Relaxed structures: I4/m Nb5Se4(110) on P63/mmc Hf(0001)

4 cells of Nb5Se4(110) on 11 of Hf(0001), with [1-13] along [5-4-10]; the film is strained by +3.4% and −3.3% in the plane and +0.0% along its normal. The learned potential PET-MAD placed the film on the substrate, for up to three pairs of terminations. DFT then relaxed up to 6 Å on each side of the interface, with the rest of the substrate held and the rest of the film rigid, and the same atoms of each slab alone.

The interface (55 Hf, 40 Nb and 32 Se atoms), relaxed in r2SCAN+rVV10:
127
Lattice="-1.5914 8.269 0 -11.1395 -2.7563 0 0 0 38.4" pbc="T T F"
Hf -9.552 -1.838 7.229
Hf -11.143 0.919 7.229
Hf -7.96 0.919 7.229
Hf -4.778 0.919 7.229
Hf -1.595 0.919 7.229
Hf -9.552 3.675 7.229
Hf -6.369 3.675 7.229
Hf -3.186 3.675 7.229
Hf -7.96 6.431 7.229
Hf -4.778 6.431 7.229
Hf -1.595 6.431 7.229
Hf -11.14 -0.92 9.65
Hf -7.957 -0.92 9.65
Hf -4.775 -0.92 9.65
Hf -9.549 1.836 9.65
Hf -6.366 1.836 9.65
Hf -3.183 1.836 9.65
Hf -11.14 4.593 9.65
Hf -7.957 4.593 9.65
Hf -4.775 4.593 9.65
Hf -1.592 4.593 9.65
Hf -3.183 7.349 9.65
Hf -9.548 -1.838 12.213
Hf -11.14 0.919 12.213
Hf -7.957 0.919 12.213
Hf -4.774 0.919 12.213
Hf -1.591 0.919 12.213
Hf -9.548 3.675 12.213
Hf -6.366 3.675 12.213
Hf -3.183 3.675 12.213
Hf -7.957 6.431 12.213
Hf -4.774 6.431 12.213
Hf -1.591 6.431 12.213
Hf -8.002 -0.869 14.694
Hf -4.771 -0.843 14.65
Hf -9.588 1.874 14.725
Hf -11.05 4.639 14.671
Hf -1.643 4.561 14.696
Hf -3.161 7.416 14.706
Hf -11.163 -0.965 14.827
Hf -3.125 1.816 14.847
Hf -6.351 1.902 14.786
Hf -7.891 4.577 14.777
Hf -4.78 4.558 14.756
Hf -1.476 6.477 16.998
Hf -7.899 6.592 17.04
Hf -4.73 6.468 17.056
Hf -9.471 -1.857 17.182
Hf -11.198 0.953 17.169
Hf -8.042 1.01 17.163
Hf -9.518 3.728 17.208
Hf -3.217 3.713 17.243
Hf -4.835 0.91 17.266
Hf -6.36 3.698 17.342
Hf -1.645 0.773 17.429
Se -9.566 -0.227 19.339
Se -11.14 4.688 19.361
Se -4.798 4.858 19.39
Se -1.639 3.344 19.456
Nb -2.262 5.931 19.637
Se -8.094 6.039 19.565
Nb -4.138 -0.93 19.651
Nb -6.934 0.355 19.666
Nb -10.613 2.202 19.707
Se -7.969 2.804 20.034
Se -4.674 1.58 20.056
Se -1.626 0.058 20.233
Nb -8.396 -2.024 21.393
Nb -11.539 -0.644 21.443
Nb -3.575 3.522 21.441
Nb -6.715 4.836 21.416
Nb -8.956 0.706 21.83
Nb -5.791 -0.715 21.891
Nb -1.041 4.829 21.912
Nb -4.212 6.213 21.86
Nb -6.367 1.996 22.25
Nb -1.559 7.542 22.208
Nb -3.282 0.661 22.26
Nb -9.641 3.394 22.261
Se -9.951 -1.427 23.435
Se -2.017 2.661 23.44
Se -8.397 5.437 23.399
Se -5.19 4.061 23.454
Nb -7.549 -0.386 24.079
Nb -10.732 0.992 24.079
Nb -2.775 5.126 24.079
Nb -5.958 6.504 24.079
Se -5.085 0.768 24.207
Se -8.268 2.147 24.207
Se -11.451 3.525 24.207
Se -3.494 7.659 24.207
Se -8.028 -1.377 26.445
Se -11.211 0.001 26.445
Se -3.254 4.136 26.445
Se -6.437 5.514 26.445
Nb -5.564 -0.221 26.575
Nb -8.747 1.157 26.575
Nb -11.93 2.535 26.575
Nb -3.973 6.669 26.575
Se -3.165 0.829 27.207
Se -6.348 2.207 27.207
Se -9.531 3.585 27.207
Se -1.574 7.719 27.207
Nb -9.902 -1.275 28.382
Nb -1.945 2.86 28.382
Nb -5.128 4.238 28.382
Nb -8.31 5.616 28.382
Nb -7.336 0.092 28.78
Nb -10.519 1.471 28.78
Nb -2.562 5.605 28.78
Nb -5.745 6.983 28.78
Nb -1.59 0.04 29.243
Nb -4.773 1.418 29.243
Nb -7.955 2.796 29.243
Nb -11.138 4.174 29.243
Se -0.403 2.001 30.469
Se -3.586 3.379 30.469
Se -6.769 4.757 30.469
Se -9.952 6.135 30.469
Nb -5.959 -1.064 30.764
Nb -9.142 0.314 30.764
Nb -1.185 4.449 30.764
Nb -4.368 5.827 30.764
Se -3.546 0.041 31.2
Se -6.728 1.419 31.2
Se -9.911 2.797 31.2
Se -1.954 6.932 31.2

The strained slab of I4/m Nb5Se4(110) alone (40 Nb and 32 Se atoms), relaxed in r2SCAN+rVV10:
72
Lattice="-1.5914 8.269 0 -11.1395 -2.7563 0 0 0 25.6" pbc="T T F"
Se -9.576 -0.511 6.904
Se -1.509 3.874 6.868
Se -4.801 5.002 6.904
Se -7.875 6.63 6.868
Nb -3.736 -0.757 7.345
Nb -7.298 0.755 7.339
Nb -10.102 2 7.345
Nb -2.524 6.267 7.339
Se -1.462 0.495 7.371
Se -7.827 3.251 7.371
Se -4.73 1.667 7.662
Se -11.095 4.423 7.662
Nb -8.213 -1.839 8.832
Nb -3.439 3.674 8.832
Nb -11.547 -0.385 8.854
Nb -6.773 5.127 8.854
Nb -5.737 -0.479 9.333
Nb -12.103 2.278 9.333
Nb -8.98 0.783 9.393
Nb -4.206 6.295 9.393
Nb -3.081 0.767 9.627
Nb -6.526 2.216 9.64
Nb -9.447 3.524 9.627
Nb -1.752 7.728 9.64
Se -9.975 -1.321 10.84
Se -5.201 4.191 10.84
Se -1.983 2.87 10.895
Se -8.348 5.626 10.895
Nb -7.54 -0.224 11.553
Nb -10.722 1.154 11.553
Nb -2.766 5.288 11.553
Nb -5.948 6.667 11.553
Se -1.893 -0.448 11.681
Se -5.076 0.931 11.681
Se -8.259 2.309 11.681
Se -11.441 3.687 11.681
Se -8.019 -1.215 13.918
Se -11.202 0.164 13.918
Se -3.245 4.298 13.918
Se -6.428 5.676 13.918
Nb -5.555 -0.059 14.049
Nb -8.737 1.319 14.049
Nb -11.92 2.697 14.049
Nb -3.963 6.832 14.049
Se -3.156 0.991 14.681
Se -6.338 2.369 14.681
Se -9.521 3.747 14.681
Se -1.564 7.882 14.681
Nb -9.892 -1.112 15.856
Nb -1.935 3.022 15.856
Nb -5.118 4.4 15.856
Nb -8.301 5.779 15.856
Nb -7.326 0.255 16.254
Nb -10.509 1.633 16.254
Nb -2.552 5.767 16.254
Nb -5.735 7.146 16.254
Nb -1.58 0.202 16.717
Nb -4.763 1.58 16.717
Nb -7.946 2.958 16.717
Nb -11.128 4.337 16.717
Se -8.351 -1.971 17.943
Se -11.533 -0.593 17.943
Se -3.577 3.541 17.943
Se -6.759 4.919 17.943
Nb -5.95 -0.901 18.238
Nb -9.133 0.477 18.238
Nb -1.176 4.611 18.238
Nb -4.358 5.99 18.238
Se -3.536 0.203 18.674
Se -6.719 1.582 18.674
Se -9.902 2.96 18.674
Se -1.945 7.094 18.674
